Relaxed surfaces of AgAlS2 (I-42d)

Miller indices refer to the conventional cell with roughly a = 5.7 Å, c = 10.2 Å. A slab's termination, or an adsorbate's site, needn't be the most stable one. Unless it was free, the lattice is the bulk crystal's, which may come from another functional.

A (101) slab (6 Ag, 6 Al and 12 S atoms), relaxed in r2SCAN+rVV10 with the first 8 atoms held:
24
Lattice="5.71 0 0 -2.855 5.8826 0 0 0 28.5341" pbc="T T F"
Ag 2.855 3.111 12.192
S 1.177 1.294 12.816
Ag 0 5.36 13.441
S -1.427 3.421 14.284
Al 0 1.726 14.689
S 1.678 5.791 15.313
Al 2.855 3.974 15.937
S 1.427 2.279 16.342
S 0.845 3.952 7.573
Ag 2.682 5.355 7.991
Ag 2.588 2.638 8.801
S 1.534 0.383 9.348
Al 0.066 4.452 9.582
S -1.158 2.677 10.32
Al -0.005 0.84 10.954
S 1.413 5.035 11.334
Ag 2.88 0.337 17.236
S -1.695 4.421 17.808
Ag 0.162 2.802 18.495
S 4.407 0.784 19.218
Al 2.889 4.858 19.736
Al 2.528 1.157 20.308
S 1.643 3.157 20.504
S -1.356 5.421 21.292

A (110) slab (6 Ag, 6 Al and 12 S atoms), relaxed in r2SCAN+rVV10:
24
Lattice="6.5388 0 0 -1.5526 6.3518 0 0 0 24.8483" pbc="T T F"
S 2.901 5.626 6.828
S 0.08 2.251 7.528
Ag 2.313 3.469 7.847
Al 6.122 0.115 7.884
Ag 1.974 6.216 9.081
S -0.533 5.429 9.234
Al -0.738 3.173 9.398
S 3.688 2.407 9.671
S 0.383 2.502 11.25
Ag -1.543 6.328 11.428
Al 2.535 3.14 11.469
S 2.617 5.401 11.502
S 3.394 2.225 13.346
Ag -0.767 3.152 13.42
Al 1.758 6.316 13.379
S -0.393 5.677 13.598
S 2.912 5.583 15.177
Al -1.514 6.349 15.451
S 0.243 2.253 15.614
Ag 2.751 3.04 15.768
Ag 3.089 0.293 17.002
Al 5.346 3.291 16.964
S -0.696 5.427 17.32
S 3.678 2.45 18.02

A (102) slab (12 Ag, 12 Al and 24 S atoms), relaxed in r2SCAN+rVV10:
48
Lattice="5.71 0 0 0 15.3698 0 0 0 24.2894" pbc="T T F"
S 4.326 2.075 6.837
S 4.648 5.684 7.124
S 3.886 13.324 7.177
S 4.316 9.302 7.574
Al 5.318 3.67 7.822
Ag 5.263 15.309 7.757
Ag 5.45 11.677 7.996
Al 5.415 7.504 8.1
Ag 3.156 1.638 9.015
Ag 3.06 5.37 9.101
S 1.629 7.524 9.149
Al 2.94 13.269 9.134
S 1.251 3.563 9.313
Al 2.909 9.434 9.314
S 1.733 11.318 9.363
S 1.487 15.035 9.388
S 4.258 13.304 11.021
Ag 0.058 7.318 11.123
Al 0.053 14.972 11.12
S 4.55 1.531 11.207
Al 0.085 3.397 11.243
S 4.079 9.191 11.231
Ag 5.672 11.216 11.214
S 4.373 5.161 11.305
S 1.518 3.444 12.984
Al 2.94 5.209 13.046
S 1.695 7.075 13.082
Ag 2.817 12.76 13.076
S 1.224 14.784 13.059
Ag 2.913 1.288 13.166
Al 2.908 9.003 13.17
S 1.403 10.672 13.268
S 4.342 8.94 14.901
S 4.588 12.657 14.927
S 4.106 5.043 14.977
Al 0.054 14.542 14.975
S 4.484 1.082 15.141
Ag 0.205 3.236 15.188
Al 0.085 10.707 15.155
Ag 0.301 6.968 15.274
Al 2.56 1.102 16.189
Ag 2.595 12.298 16.294
Al 2.463 4.936 16.467
Ag 2.408 8.666 16.532
S 1.461 14.674 16.715
S 1.031 10.652 17.112
S 1.793 2.922 17.165
S 1.471 6.531 17.452

A (211) slab (10 Ag, 10 Al and 20 S atoms), relaxed in r2SCAN+rVV10 with the first 15 atoms held:
40
Lattice="6.5388 0 0 -0.9405 10.3479 0 0 0 27.5036" pbc="T T F"
Ag 4.822 5.061 11.537
S 2.455 5.851 12.064
Ag 4.046 1.349 12.157
S 1.678 2.277 12.358
Al 2.329 7.985 12.776
S 0.18 8.657 12.869
Al 1.553 4.273 13.396
S 5.943 4.807 13.814
Ag 0.776 0.561 14.015
S 4.948 1.351 14.543
Ag 5.598 7.197 14.635
S 3.231 8.126 14.836
Al 4.822 3.485 15.255
S 2.673 4.157 15.347
Al 3.105 10.121 15.874
S 3.901 0.971 7.058
Ag 5.953 0.246 7.964
Al 3.679 2.378 8.696
S 1.75 3.434 8.817
Ag 2.512 9.943 9.165
S 5.46 6.768 9.645
S 0.042 10.275 9.699
Ag 0.966 5.574 10.085
Al 0.73 2.11 10.311
S 5.106 2.816 10.348
Al 5.604 8.537 10.896
S 3.486 9.286 11.351
S 1.902 0.4 16.314
Ag 2.552 6.382 16.61
S 0.083 7.124 16.988
Al -0.433 9.232 17.097
S 5.867 3.657 17.229
Ag 1.781 2.81 17.414
S 4.171 9.923 17.843
Al 5.637 5.576 18.45
Ag 4.51 2.011 18.496
S 3.56 6.265 18.895
Al 2.182 4.652 19.574
S 2.521 2.524 19.783
S 0.288 5.473 20.281
